Relaxed structures: P21/m NbSe3(10-1) on R-3m RbYS2(0001)

2 cells of NbSe3(10-1) on 8 of RbYS2(0001), with [010] along [1-100]; the film is strained by +3.0% and +0.3% in the plane and −0.8% along its normal. The learned potential PET-MAD placed the film on the substrate, for up to three pairs of terminations. DFT then relaxed up to 6 Å on each side of the interface, with the rest of the substrate held and the rest of the film rigid, and the same atoms of each slab alone.

The interface (24 Nb, 24 Rb, 48 S, 72 Se and 24 Y atoms), relaxed in r2SCAN+rVV10:
192
Lattice="-6.0712 -3.5052 0 8.095 -14.0209 0 0 0 56" pbc="T T F"
Rb 4.021 -14.036 7.1
Rb 1.997 -10.531 7.1
Rb -0.026 -7.026 7.1
Rb -2.05 -3.521 7.1
S 6.059 -15.194 9.148
S 4.036 -11.689 9.148
S 2.012 -8.184 9.148
S -0.012 -4.678 9.148
S 2.027 -15.185 9.173
S 0.003 -11.68 9.173
S -2.021 -8.174 9.173
S -4.044 -4.669 9.173
Y 2.001 -12.864 10.649
Y 6.083 -12.846 10.606
Y -0.023 -9.359 10.649
Y 4.06 -9.341 10.606
Y -2.047 -5.854 10.649
Y 2.036 -5.836 10.606
Y -4.071 -2.348 10.649
Y 0.012 -2.331 10.606
S 4.059 -14.011 12.112
S 8.078 -14.028 12.112
S 2.035 -10.506 12.112
S 6.054 -10.523 12.112
S 0.011 -7.001 12.112
S 4.03 -7.017 12.112
S -2.012 -3.496 12.112
S 2.007 -3.512 12.112
Rb 2.024 -15.189 14.421
Rb 0 -11.684 14.421
Rb 4.048 -11.684 14.421
Rb -2.024 -8.179 14.421
Rb 2.024 -8.179 14.421
Rb -4.048 -4.674 14.421
Rb 0 -4.674 14.421
Rb -2.024 -1.168 14.421
S 2.024 -12.853 16.753
S 6.071 -12.852 16.753
S 0 -9.347 16.753
S 4.048 -9.347 16.753
S -2.024 -5.842 16.753
S 2.024 -5.842 16.753
S -4.047 -2.337 16.753
S 0 -2.337 16.753
Y 4.048 -14.021 18.229
Y 2.024 -10.516 18.229
Y 6.071 -10.516 18.229
Y 0 -7.011 18.229
Y 4.048 -7.011 18.229
Y -2.024 -3.505 18.229
Y 2.024 -3.505 18.229
Y 0 0 18.229
S 2.024 -15.189 19.706
S 0 -11.684 19.706
S 4.048 -11.684 19.706
S -2.024 -8.179 19.706
S 2.024 -8.179 19.706
S -4.048 -4.674 19.706
S 0 -4.674 19.706
S -2.024 -1.168 19.706
Rb 2.024 -12.853 22.038
Rb 6.071 -12.852 22.038
Rb 0 -9.347 22.038
Rb 4.048 -9.347 22.038
Rb -2.024 -5.842 22.038
Rb 2.024 -5.842 22.038
Rb -4.047 -2.337 22.038
Rb 0 -2.337 22.038
S 0.01 -14.008 24.345
S 4.033 -14.035 24.338
S 2.014 -10.512 24.346
S -4.032 -7.002 24.348
S -0.003 -7.014 24.346
S -2.044 -3.51 24.34
S -0.002 -0.003 24.346
S -2.003 -10.5 24.358
Y 4.067 -11.681 25.811
Y 2.044 -8.166 25.839
Y 0.01 -4.653 25.812
Y -2.021 -1.166 25.831
Y 1.997 -15.21 25.853
Y -0.008 -11.677 25.872
Y -2.019 -8.178 25.872
Y -4.077 -4.685 25.861
S 2.041 -12.868 27.26
S 6.049 -12.864 27.28
S 4.055 -9.351 27.267
S 0.033 -9.321 27.329
S -2.025 -5.811 27.278
S 2.029 -5.824 27.254
S -4.05 -2.339 27.287
S -0.023 -2.349 27.289
Rb 4.005 -14.065 29.45
Rb 2.152 -10.639 29.405
Rb 0.015 -6.8 29.407
Rb -2.086 -3.493 29.479
Se 3.769 -6.969 31.573
Se 0.809 -8.877 31.834
Se 2.118 -14.576 32.473
Se 5.148 -12.829 32.494
Se -4.571 -2.995 32.465
Se -1.537 -1.252 32.482
Se 0.587 -12.027 32.641
Se 3.692 -10.234 32.656
Se -3.332 -5.147 32.703
Se -0.298 -3.395 32.724
Se 2.86 -5.391 33.08
Se -0.113 -7.246 33.243
Nb -0.816 -9.857 33.681
Nb 2.493 -7.947 33.68
Nb 2.922 -12.493 33.889
Nb 5.991 -10.769 33.884
Nb -2.51 -3.098 34.16
Nb 0.551 -1.33 34.155
Se 4.286 -14.849 35.043
Se 7.33 -13.097 35.041
Se 1.488 -10.023 35.066
Se 4.578 -8.362 35.158
Se -1.234 -5.288 35.346
Se 1.802 -3.527 35.344
Se 1.463 -13.451 35.877
Se 4.491 -11.705 35.873
Se -1.337 -8.662 36.115
Se 1.735 -6.889 36.115
Se -1.028 -2.131 36.139
Se -4.064 -3.884 36.151
Nb 2.721 -15.638 37.014
Nb 5.757 -13.885 37.014
Nb -2.71 -6.236 37.355
Nb 0.326 -4.483 37.355
Nb 0.892 -8.971 37.538
Nb 3.927 -7.218 37.538
Se 0.348 -11.558 37.995
Se 3.383 -9.805 37.995
Se 3.575 -13.591 38.475
Se 6.61 -11.839 38.475
Se -0.393 -6.744 38.596
Se 2.643 -4.992 38.596
Se 4.767 -15.693 38.728
Se 7.803 -13.941 38.728
Se -1.878 -4.164 38.736
Se 1.158 -2.411 38.736
Se -0.541 -9.981 39.525
Se 2.494 -8.229 39.525
Se 2.498 -11.771 41.112
Se 5.534 -10.019 41.112
Se -2.811 -6.053 41.904
Se 0.224 -4.301 41.904
Se -4.265 -3.569 41.898
Se -1.229 -1.817 41.898
Se 2.348 -15.007 42.041
Se 5.383 -13.255 42.041
Se -1.621 -8.161 42.158
Se 1.415 -6.409 42.158
Se 1.607 -10.192 42.635
Se 4.642 -8.439 42.635
Nb 1.06 -12.777 43.1
Nb 4.096 -11.024 43.1
Nb 4.664 -15.514 43.28
Nb 7.7 -13.761 43.28
Nb -0.767 -6.109 43.616
Nb 2.269 -4.357 43.616
Se 3.263 -13.083 44.513
Se 6.298 -11.331 44.513
Se -2.077 -3.836 44.465
Se 0.959 -2.083 44.465
Se 0.497 -8.292 44.768
Se 3.533 -6.539 44.768
Se 3.178 -16.452 45.271
Se 6.214 -14.699 45.271
Se 0.427 -11.672 45.525
Se 3.462 -9.92 45.525
Se -2.338 -6.894 45.571
Se 0.698 -5.142 45.571
Nb -3.646 -4.624 46.428
Nb -0.611 -2.871 46.428
Nb -0.975 -9.248 46.759
Nb 2.061 -7.495 46.759
Nb 2.624 -11.973 46.944
Nb 5.659 -10.221 46.944
Se 2.084 -14.542 47.455
Se 5.119 -12.79 47.455
Se -2.801 -2.584 47.893
Se 0.235 -0.832 47.893
Se 1.341 -9.752 47.98
Se 4.377 -7.999 47.98
Se -0.141 -7.19 48.119
Se 2.894 -5.437 48.119
Se -1.594 -4.671 48.134
Se 1.442 -2.919 48.134
Se 1.163 -12.95 48.933
Se 4.199 -11.198 48.933

The strained slab of P21/m NbSe3(10-1) alone (24 Nb and 72 Se atoms), relaxed in r2SCAN+rVV10:
96
Lattice="-6.0712 -3.5052 0 8.095 -14.0209 0 0 0 30.24" pbc="T T F"
Se 0.797 -8.808 6.478
Se 3.833 -7.056 6.479
Se 2.105 -14.573 7.28
Se 5.141 -12.82 7.28
Se -4.573 -3.007 7.296
Se -1.537 -1.254 7.296
Se 0.623 -12.009 7.433
Se 3.659 -10.257 7.433
Se -3.34 -5.143 7.538
Se -0.305 -3.39 7.538
Se -0.124 -7.213 7.97
Se 2.912 -5.461 7.97
Nb -0.665 -9.779 8.461
Nb 2.369 -8.027 8.461
Nb 2.938 -12.512 8.678
Nb 5.974 -10.759 8.678
Nb -2.501 -3.09 8.964
Nb 0.534 -1.337 8.964
Se 4.288 -14.848 9.839
Se 7.324 -13.095 9.839
Se 1.526 -10.072 9.911
Se 4.562 -8.319 9.911
Se -1.234 -5.284 10.149
Se 1.801 -3.532 10.149
Se 1.457 -13.452 10.672
Se 4.493 -11.7 10.672
Se -1.312 -8.66 10.901
Se 1.723 -6.907 10.901
Se -4.069 -3.881 10.96
Se -1.033 -2.128 10.961
Nb 2.72 -15.635 11.815
Nb 5.755 -13.882 11.815
Nb -2.711 -6.233 12.156
Nb 0.324 -4.48 12.156
Nb 0.89 -8.968 12.338
Nb 3.926 -7.215 12.338
Se 0.346 -11.555 12.796
Se 3.382 -9.802 12.796
Se 3.573 -13.588 13.276
Se 6.609 -11.835 13.276
Se -0.394 -6.741 13.396
Se 2.641 -4.989 13.396
Se 4.766 -15.69 13.529
Se 7.802 -13.938 13.529
Se -1.879 -4.161 13.537
Se 1.157 -2.408 13.537
Se -0.542 -9.978 14.326
Se 2.493 -8.226 14.326
Se 2.497 -11.768 15.913
Se 5.532 -10.016 15.913
Se -2.813 -6.05 16.705
Se 0.223 -4.297 16.705
Se -4.266 -3.566 16.699
Se -1.23 -1.814 16.699
Se 2.346 -15.004 16.842
Se 5.382 -13.252 16.842
Se -1.622 -8.158 16.959
Se 1.414 -6.406 16.959
Se 1.605 -10.189 17.436
Se 4.641 -8.436 17.436
Nb 1.059 -12.774 17.901
Nb 4.095 -11.021 17.901
Nb 4.663 -15.511 18.081
Nb 7.699 -13.758 18.081
Nb -0.768 -6.106 18.417
Nb 2.267 -4.354 18.417
Se 3.261 -13.08 19.313
Se 6.297 -11.328 19.313
Se -2.078 -3.833 19.266
Se 0.958 -2.08 19.266
Se 0.496 -8.289 19.569
Se 3.531 -6.536 19.569
Se 3.177 -16.449 20.072
Se 6.212 -14.696 20.072
Se 0.425 -11.669 20.326
Se 3.461 -9.916 20.326
Se -2.339 -6.891 20.372
Se 0.697 -5.139 20.372
Nb -3.647 -4.621 21.229
Nb -0.612 -2.868 21.229
Nb -0.976 -9.245 21.56
Nb 2.06 -7.492 21.56
Nb 2.623 -11.97 21.744
Nb 5.658 -10.217 21.744
Se 2.082 -14.539 22.256
Se 5.118 -12.787 22.256
Se -2.802 -2.581 22.694
Se 0.233 -0.828 22.694
Se 1.34 -9.749 22.78
Se 4.375 -7.996 22.78
Se -0.143 -7.187 22.92
Se 2.893 -5.434 22.92
Se -1.595 -4.668 22.935
Se 1.441 -2.916 22.935
Se 1.162 -12.947 23.734
Se 4.198 -11.195 23.734
